Relaxed structures: InAs0.75P0.25/InAs0.125P0.875 on InAs0.625P0.375(001)

Each layer is strained to the substrate's lattice, and an alloy is one quasirandom cell.

Bulk InAs0.125P0.875, strained in its (001) plane (InAs0.125P0.875), relaxed in r2SCAN+rVV10:
{"group": "C2", "cell": {"a": 12.022, "b": 12.022, "c": 11.588, "beta": 90.0}, "sites": [["As", "4c", 0.1258, 0.1248, 0.126], ["In", "2a", 0, 0.255, 0], ["In", "2a", 0, 0.7496, 0], ["In", "2b", 0, 0.25, 0.5], ["In", "2b", 0, 0.7493, 0.5], ["In", "4c", 0.0002, 0.5005, 0.7489], ["In", "4c", 0.0025, 0.9975, 0.7468], ["In", "4c", 0.2473, 0.7521, 0.7459], ["In", "4c", 0.2474, 0.4977, 0.0031], ["In", "4c", 0.2497, 0.5004, 0.5009], ["In", "4c", 0.2498, 0.7498, 0.2502], ["P", "4c", 0.1241, 0.6251, 0.1261], ["P", "4c", 0.1242, 0.6249, 0.6239], ["P", "4c", 0.1249, 0.3759, 0.3762], ["P", "4c", 0.1249, 0.8741, 0.8743], ["P", "4c", 0.1251, 0.8741, 0.376], ["P", "4c", 0.1252, 0.3759, 0.8736], ["P", "4c", 0.1259, 0.1251, 0.6239]]}

A superlattice of the two layers (22 As, 48 In and 26 P atoms), relaxed in r2SCAN:
96
Lattice="8.5008 0 0 0 8.5008 0 0 0 35.5735" pbc="T T T"
In 0.002 8.486 0.729
In 4.248 8.458 0.745
In 4.299 4.29 0.802
In 8.452 4.266 0.785
As 2.124 4.27 2.282
P 6.376 4.271 2.284
As 2.124 8.48 2.282
As 6.377 8.483 2.265
In 6.373 2.164 3.73
In 2.127 2.126 3.793
In 6.344 6.339 3.788
In 2.164 6.373 3.851
As 4.274 2.129 5.299
As 8.477 2.13 5.297
P 4.277 6.37 5.304
As 8.481 6.371 5.314
In 8.45 0.002 6.833
In 8.454 4.248 6.841
In 4.296 4.29 6.799
In 4.301 8.46 6.791
As 2.135 4.255 8.301
P 6.365 4.255 8.308
As 2.135 8.497 8.301
P 6.365 8.496 8.307
In 6.368 2.125 9.746
In 2.13 2.13 9.834
In 2.125 6.371 9.841
In 6.374 6.376 9.754
As 4.277 2.133 11.33
As 8.473 2.133 11.333
As 4.277 6.369 11.331
As 8.473 6.369 11.331
In 4.264 0.002 12.849
In 4.299 4.25 12.878
In 8.451 4.258 12.89
In 8.488 8.495 12.861
As 2.133 4.26 14.372
P 6.367 4.26 14.377
As 2.133 8.492 14.381
As 6.368 8.493 14.404
In 2.127 2.129 15.9
In 6.373 2.181 15.858
In 6.325 6.322 15.892
In 2.18 6.372 15.935
As 4.266 2.143 17.416
As 8.485 2.145 17.412
P 4.268 6.356 17.417
As 8.488 6.357 17.381
In 4.253 4.29 18.939
In 4.305 8.46 18.883
In 8.448 8.486 18.899
In 8.5 4.268 18.956
P 2.127 4.271 20.384
P 6.376 4.269 20.389
As 2.127 8.483 20.361
P 6.375 8.482 20.388
In 6.409 2.127 21.799
In 2.09 2.163 21.827
In 2.124 6.34 21.883
In 6.379 6.373 21.854
As 4.256 2.129 23.3
P 8.494 2.13 23.289
P 4.257 6.37 23.304
P 8.495 6.371 23.306
In 0.001 0.002 24.736
In 8.496 4.249 24.743
In 4.255 4.29 24.783
In 4.249 8.46 24.775
P 2.116 4.255 26.194
P 6.385 4.255 26.193
P 2.116 8.496 26.193
P 6.384 8.496 26.192
In 2.126 2.124 27.627
In 6.376 2.13 27.619
In 2.12 6.376 27.636
In 6.381 6.371 27.626
P 4.256 2.131 29.062
P 8.496 2.131 29.061
P 4.256 6.37 29.064
P 8.496 6.37 29.06
In 4.289 0.002 30.49
In 4.253 4.248 30.515
In 8.498 4.256 30.502
In 8.464 8.495 30.477
P 2.117 4.258 31.945
P 6.384 4.256 31.948
As 2.118 8.493 31.974
P 6.384 8.493 31.958
In 6.425 2.129 33.376
In 2.072 2.18 33.425
In 6.379 6.37 33.407
In 2.123 6.321 33.456
As 4.264 2.143 34.869
P 8.484 2.144 34.9
P 4.266 6.355 34.867
P 8.486 6.357 34.872
